Relaxed point defects in Cd2ZnSSe2 (Imm2)

Each is one defect in a periodic cell, named by the atoms that it adds and removes. Nearby atoms may have rearranged, and its site needn't be the most stable one. Unless it was free, the lattice is the bulk crystal's, which may come from another functional.

One Zn vacancy (Cd32S16Se32Zn15, charge -2), relaxed in r2SCAN:
95
Lattice="8.2365 0 -11.8057 8.2365 0 11.8057 8.2365 -12.5528 0" pbc="T T T"
Se 14.444 -8.257 -10.176
Se 10.267 -4.295 -10.176
Cd 14.388 -10.626 -8.932
Cd 10.324 -1.926 -8.932
Zn 10.296 -6.265 -8.742
Zn 14.414 -6.288 -8.742
S 12.355 -6.277 -7.506
Se 16.474 -10.587 -7.279
Se 8.238 -1.966 -7.279
Se 12.365 -10.569 -7.202
Se 12.347 -1.983 -7.202
Cd 16.474 -8.299 -5.957
Cd 8.237 -4.254 -5.957
Cd 12.346 -8.265 -5.902
Cd 12.366 -4.288 -5.903
Zn 4.085 0 -5.756
Zn 8.238 0 -5.818
Zn 12.391 -0.001 -5.754
S 6.182 0 -4.574
S 10.293 0 -4.574
Se 14.428 -8.249 -4.283
Se 18.52 -8.249 -4.282
Se 6.192 -4.304 -4.283
Se 10.283 -4.304 -4.283
Se 10.3 -8.27 -4.241
Se 14.411 -4.283 -4.24
Cd 14.405 -10.562 -2.976
Cd 18.544 -10.563 -2.976
Cd 6.168 -1.99 -2.976
Cd 10.307 -1.99 -2.976
Cd 10.194 -10.573 -2.86
Cd 14.518 -1.98 -2.859
Zn 6.182 -6.278 -2.818
Zn 10.292 -6.278 -2.819
Zn 14.418 -6.275 -2.819
Zn 18.528 -6.275 -2.819
S 8.237 -6.272 -1.59
S 12.355 -6.277 -1.592
S 16.473 -6.281 -1.59
Se 12.37 -10.586 -1.327
Se 16.474 -10.574 -1.332
Se 20.578 -10.587 -1.327
Se 4.133 -1.966 -1.327
Se 8.238 -1.979 -1.332
Se 12.341 -1.966 -1.327
Se 8.238 -10.734 -1.187
Se 16.475 -1.819 -1.186
Cd 8.238 -8.379 -0.106
Cd 16.473 -4.174 -0.106
Cd 12.33 -8.293 -0.009
Cd 16.474 -8.27 -0.002
Cd 20.619 -8.293 -0.009
Cd 4.092 -4.26 -0.009
Cd 8.237 -4.283 -0.002
Cd 12.381 -4.26 -0.009
Zn 8.237 0 0.125
Zn 4.16 0 0.189
Zn 12.313 0 0.189
S 2.192 0.001 1.328
S 14.281 0 1.328
S 6.234 0 1.37
S 10.24 0 1.37
Se 10.268 -8.257 1.63
Se 14.406 -8.262 1.637
Se 18.543 -8.262 1.637
Se 6.168 -4.29 1.637
Se 10.306 -4.291 1.637
Se 14.443 -4.296 1.63
Cd 10.326 -10.627 2.875
Cd 14.387 -1.926 2.874
Cd 14.407 -10.568 2.965
Cd 18.541 -10.567 2.965
Cd 6.17 -1.985 2.965
Cd 10.305 -1.985 2.965
Zn 10.296 -6.288 3.065
Zn 14.414 -6.264 3.064
S 8.237 -6.269 4.298
S 12.355 -6.276 4.3
S 16.473 -6.284 4.298
Se 12.348 -10.57 4.605
Se 16.474 -10.57 4.608
Se 8.238 -1.983 4.608
Se 12.365 -1.983 4.604
Cd 12.367 -8.265 5.904
Cd 16.474 -8.258 5.922
Cd 8.237 -4.295 5.922
Cd 12.345 -4.287 5.904
Zn 8.238 0 6.067
S 6.188 0 7.292
S 10.288 0 7.292
Se 14.412 -8.271 7.566
Se 10.299 -4.282 7.566
Cd 14.519 -10.574 8.946
Cd 10.193 -1.979 8.946
S 12.355 -6.276 10.214

One Cd vacancy (Cd31S16Se32Zn16, charge -2), relaxed in r2SCAN:
95
Lattice="8.2365 0 -11.8057 8.2365 0 11.8057 8.2365 -12.5528 0" pbc="T T T"
Se 14.687 -8.213 -10.263
Se 10.303 -4.29 -10.132
Cd 14.422 -10.412 -8.917
Cd 10.294 -1.959 -8.831
Zn 14.412 -6.38 -8.742
Zn 10.299 -6.289 -8.703
S 12.351 -6.289 -7.475
Se 12.384 -10.571 -7.206
Se 16.46 -10.578 -7.202
Se 8.231 -1.972 -7.178
Se 12.354 -1.969 -7.17
Cd 12.335 -8.276 -5.873
Cd 16.466 -8.276 -5.893
Cd 8.236 -4.292 -5.871
Cd 12.354 -4.299 -5.882
Zn 12.345 -12.525 -5.729
Zn 16.464 -12.526 -5.739
Zn 20.588 -12.525 -5.728
S 14.407 -12.548 -4.499
S 18.524 -12.549 -4.5
Se 10.296 -8.275 -4.217
Se 14.406 -8.257 -4.227
Se 18.529 -8.255 -4.228
Se 6.171 -4.307 -4.233
Se 10.298 -4.311 -4.231
Se 14.401 -4.297 -4.211
Cd 14.383 -10.553 -2.897
Cd 18.551 -10.554 -2.899
Cd 6.189 -2.003 -2.911
Cd 10.275 -2.004 -2.911
Cd 14.404 -1.971 -2.911
Cd 10.177 -10.559 -2.814
Zn 14.378 -6.29 -2.76
Zn 18.563 -6.288 -2.76
Zn 6.283 -6.293 -2.744
Zn 10.188 -6.296 -2.739
S 12.323 -6.297 -1.561
S 16.47 -6.285 -1.558
S 8.233 -6.391 -1.52
Se 12.334 -10.551 -1.261
Se 16.468 -10.586 -1.273
Se 20.602 -10.549 -1.264
Se 4.122 -1.975 -1.265
Se 12.341 -1.971 -1.262
Se 16.468 -1.961 -1.265
Se 8.231 -2.025 -1.242
Se 8.232 -10.376 -1.123
Cd 16.471 -8.275 0.046
Cd 8.234 -4.436 -0.003
Cd 4.148 -4.31 0.027
Cd 12.32 -4.309 0.028
Cd 16.469 -4.284 0.033
Zn 8.231 -12.439 0.095
Cd 12.166 -8.253 0.118
Cd 20.771 -8.253 0.116
Zn 12.329 -12.528 0.174
Zn 20.602 -12.521 0.175
Zn 8.23 -0.025 0.167
S 10.286 -12.528 1.396
S 14.407 -12.548 1.392
S 18.526 -12.547 1.393
S 22.647 -12.521 1.394
Se 10.013 -8.222 1.548
Se 18.573 -8.252 1.64
Se 14.367 -8.25 1.64
Se 6.19 -4.307 1.687
Se 10.277 -4.302 1.687
Se 14.401 -4.284 1.676
Cd 10.263 -10.423 2.894
Cd 14.39 -10.543 2.977
Cd 18.542 -10.544 2.978
Cd 6.177 -1.998 2.975
Cd 10.286 -1.998 2.973
Cd 14.407 -1.949 2.972
Zn 10.292 -6.38 3.059
Zn 14.404 -6.286 3.104
S 8.234 -6.271 4.35
S 12.351 -6.287 4.331
S 16.47 -6.284 4.328
Se 12.308 -10.571 4.599
Se 16.468 -10.562 4.61
Se 8.232 -1.97 4.64
Se 12.346 -1.966 4.633
Cd 12.368 -8.275 5.934
Cd 8.232 -4.299 5.945
Cd 12.35 -4.295 5.923
Cd 16.472 -8.261 5.957
Zn 16.466 -12.53 6.081
S 14.41 -12.519 7.31
S 18.525 -12.516 7.308
Se 14.41 -8.275 7.588
Se 10.301 -4.296 7.594
Cd 10.295 -1.969 8.892
Cd 14.525 -10.559 8.991
S 12.384 -6.297 10.244
